Relaxed surfaces of GeLi2Ni (F-43m)

Miller indices refer to the conventional cell with roughly a = 5.8 Å. A slab's termination, or an adsorbate's site, needn't be the most stable one. Unless it was free, the lattice is the bulk crystal's, which may come from another functional.

A (111) slab (3 Ge, 6 Li and 3 Ni atoms), relaxed in RPBE with the first 6 atoms held:
12
Lattice="4.1736 0 0 -2.0868 3.6144 0 0 0 23.4312" pbc="T T F"
Li 0 2.41 5.638
Ni 2.087 1.205 6.832
Ge 0 0 7.191
Li 0 2.41 8.254
Li 2.087 1.205 9.188
Ni 0 0 10.04
Ge 0 2.41 10.882
Li 2.087 1.205 11.64
Li 0 0 12.58
Ni 0 2.41 13.589
Ge 2.087 1.205 14.135
Li 0 0 15.228

A (111) slab with H added as an adsorbate (9 Ge, 1 H, 18 Li and 9 Ni atoms), relaxed in RPBE with the first 18 atoms held:
37
Lattice="0 7.2288 0 -6.2604 3.6144 0 0 0 23.4312" pbc="T T F"
Li 0 0 5.65
Li -2.087 3.614 5.65
Li -4.174 7.229 5.65
Ge -2.087 1.205 6.722
Ge -4.174 4.819 6.722
Ge 0 4.819 6.722
Ni -4.174 2.41 7.283
Ni 0 2.41 7.283
Ni -2.087 6.024 7.283
Li 0 0 8.313
Li -2.087 3.614 8.313
Li -4.174 7.229 8.313
Li -2.087 1.205 9.188
Li -4.174 4.819 9.188
Li 0 4.819 9.188
Ge -4.174 2.41 10.04
Ge 0 2.41 10.04
Ge -2.087 6.024 10.04
Ni -2.084 3.613 10.882
Ni -4.174 7.232 10.882
Ni -0.003 7.227 10.882
Li -2.087 1.205 11.624
Li 0 4.819 11.624
Li -4.174 4.819 11.663
Li -4.174 2.432 12.654
Li -6.241 6.013 12.654
Li -2.107 6.013 12.654
Ge -2.064 3.601 13.641
Ge -0.023 7.216 13.641
Ge -4.174 7.255 13.641
Ni -2.087 1.205 13.995
Ni 0 4.819 13.995
Ni -4.174 4.819 14.17
Li -4.174 2.547 15.285
Li -6.142 5.956 15.285
Li -2.205 5.956 15.285
H -4.174 4.819 15.736

A (111) slab with H added as an adsorbate (9 Ge, 1 H, 18 Li and 9 Ni atoms), relaxed in RPBE with the first 18 atoms held:
37
Lattice="0 7.2288 0 -6.2604 3.6144 0 0 0 23.4312" pbc="T T F"
Li -4.174 2.41 5.638
Li 0 2.41 5.638
Li -2.087 6.024 5.638
Ni -2.087 1.205 6.832
Ni -4.174 4.819 6.832
Ni 0 4.819 6.832
Ge 0 0 7.191
Ge -2.087 3.614 7.191
Ge -4.174 7.229 7.191
Li -4.174 2.41 8.254
Li 0 2.41 8.254
Li -2.087 6.024 8.254
Li -2.087 1.205 9.188
Li -4.174 4.819 9.188
Li 0 4.819 9.188
Ni 0 0 10.04
Ni -2.087 3.614 10.04
Ni -4.174 7.229 10.04
Ge -4.174 9.63 10.778
Ge 0.001 2.41 10.89
Ge -2.087 6.025 10.89
Li -4.174 4.815 11.645
Li -2.067 1.195 11.657
Li -0.02 4.81 11.657
Li -2.143 3.578 12.635
Li -4.174 7.327 12.642
Li -6.204 10.807 12.635
Ni -0.024 2.402 13.623
Ni -2.063 6.016 13.623
Ni -4.174 2.426 14.057
Ge -4.174 4.909 14.14
Ge -0.017 4.788 14.173
Ge -2.07 8.403 14.173
Li -2.082 3.605 15.282
Li -4.174 7.229 15.315
Li -0.004 7.22 15.282
H -4.174 3.297 15.364

A (111) slab with N added as an adsorbate (9 Ge, 18 Li, 1 N and 9 Ni atoms), relaxed in RPBE with the first 18 atoms held:
37
Lattice="0 7.2288 0 -6.2604 3.6144 0 0 0 23.4312" pbc="T T F"
Li 0 0 5.65
Li -2.087 3.614 5.65
Li -4.174 7.229 5.65
Ge -2.087 1.205 6.722
Ge -4.174 4.819 6.722
Ge 0 4.819 6.722
Ni -4.174 2.41 7.283
Ni 0 2.41 7.283
Ni -2.087 6.024 7.283
Li 0 0 8.313
Li -2.087 3.614 8.313
Li -4.174 7.229 8.313
Li -2.087 1.205 9.188
Li -4.174 4.819 9.188
Li 0 4.819 9.188
Ge -4.174 2.41 10.04
Ge 0 2.41 10.04
Ge -2.087 6.024 10.04
Ni 0 0.024 10.814
Ni -2.097 3.611 10.909
Ni -4.164 7.225 10.909
Li 0 4.835 11.578
Li -4.215 4.791 11.73
Li -2.045 8.405 11.73
Li -4.029 2.367 12.617
Li -2.232 5.982 12.617
Li 0 2.458 12.795
Ge 0 7.024 13.277
Ge -2.183 3.738 13.798
Ge -4.077 7.352 13.798
Ni 0 4.797 13.923
Ni -1.861 1.327 14.225
Ni -4.399 4.941 14.225
N 0 1.159 14.632
Li -2.014 6.061 15.195
Li -4.247 9.675 15.195
Li 0 2.847 15.486

A (111) slab with N added as an adsorbate (9 Ge, 18 Li, 1 N and 9 Ni atoms), relaxed in RPBE with the first 18 atoms held:
37
Lattice="0 7.2288 0 -6.2604 3.6144 0 0 0 23.4312" pbc="T T F"
Li 0 0 5.65
Li -2.087 3.614 5.65
Li -4.174 7.229 5.65
Ge -2.087 1.205 6.722
Ge -4.174 4.819 6.722
Ge 0 4.819 6.722
Ni -4.174 2.41 7.283
Ni 0 2.41 7.283
Ni -2.087 6.024 7.283
Li 0 0 8.313
Li -2.087 3.614 8.313
Li -4.174 7.229 8.313
Li -2.087 1.205 9.188
Li -4.174 4.819 9.188
Li 0 4.819 9.188
Ge -4.174 2.41 10.04
Ge 0 2.41 10.04
Ge -2.087 6.024 10.04
Ni -0.01 0.006 10.878
Ni -2.086 3.597 10.905
Ni -4.159 7.237 10.905
Li -4.174 4.826 11.618
Li -0.006 4.816 11.618
Li -2.076 1.199 11.674
Li -4.142 2.391 12.603
Li -0.019 2.374 12.639
Li -2.066 6.058 12.639
Ge -2.101 3.647 13.598
Ge -4.209 7.225 13.598
Ge -6.1 3.522 13.659
Ni -0.002 4.71 13.991
Ni -4.08 4.876 13.991
Ni -2.224 1.284 14.152
N -0.923 0.533 15.135
Li -4.212 2.432 15.248
Li -0.038 2.287 15.326
Li -1.999 6.118 15.326

A (111) slab with N added as an adsorbate (9 Ge, 18 Li, 1 N and 9 Ni atoms), relaxed in RPBE with the first 18 atoms held:
37
Lattice="0 7.2288 0 -6.2604 3.6144 0 0 0 23.4312" pbc="T T F"
Li -4.174 2.41 5.638
Li 0 2.41 5.638
Li -2.087 6.024 5.638
Ni -2.087 1.205 6.832
Ni -4.174 4.819 6.832
Ni 0 4.819 6.832
Ge 0 0 7.191
Ge -2.087 3.614 7.191
Ge -4.174 7.229 7.191
Li -4.174 2.41 8.254
Li 0 2.41 8.254
Li -2.087 6.024 8.254
Li -2.087 1.205 9.188
Li -4.174 4.819 9.188
Li 0 4.819 9.188
Ni 0 0 10.04
Ni -2.087 3.614 10.04
Ni -4.174 7.229 10.04
Ge -6.23 6.007 10.9
Ge -2.079 6.034 10.863
Ge -4.178 9.627 10.863
Li -2.075 1.234 11.66
Li -4.12 4.788 11.683
Li -0.019 4.794 11.66
Li -6.247 3.622 12.535
Li -4.174 7.213 12.535
Li -2.013 3.572 12.758
Ni -6.167 5.97 13.496
Ni -2.04 6.109 13.458
Ni -4.223 9.555 13.458
Ge -3.937 4.683 14.227
Ge -0.049 4.919 14.154
Ge -2.198 8.426 14.154
N -5.292 5.465 15.238
Li -6.237 3.711 15.278
Li -4.245 7.16 15.278
Li -0.628 2.772 15.794

A (111) slab (9 Ge, 18 Li and 9 Ni atoms), relaxed in RPBE with the first 18 atoms held:
36
Lattice="0 7.2288 0 -6.2604 3.6144 0 0 0 23.4312" pbc="T T F"
Li 0 0 5.65
Li -2.087 3.614 5.65
Li -4.174 7.229 5.65
Ge -2.087 1.205 6.722
Ge -4.174 4.819 6.722
Ge 0 4.819 6.722
Ni -4.174 2.41 7.283
Ni 0 2.41 7.283
Ni -2.087 6.024 7.283
Li 0 0 8.313
Li -2.087 3.614 8.313
Li -4.174 7.229 8.313
Li -2.087 1.205 9.188
Li -4.174 4.819 9.188
Li 0 4.819 9.188
Ge -4.174 2.41 10.04
Ge 0 2.41 10.04
Ge -2.087 6.024 10.04
Ni 0 0.003 10.902
Ni -2.085 3.615 10.894
Ni -4.176 7.23 10.894
Li -2.09 1.208 11.633
Li -4.17 4.823 11.633
Li 0 4.82 11.63
Li -4.173 2.41 12.644
Li 0 2.406 12.648
Li -2.088 6.024 12.644
Ge 0 -0.001 13.686
Ge -2.089 3.615 13.687
Ge -4.171 7.229 13.687
Ni -2.087 1.206 14.013
Ni -4.173 4.821 14.013
Ni 0 4.816 14.012
Li 0 2.409 15.23
Li -2.079 6.026 15.232
Li -4.182 9.641 15.232
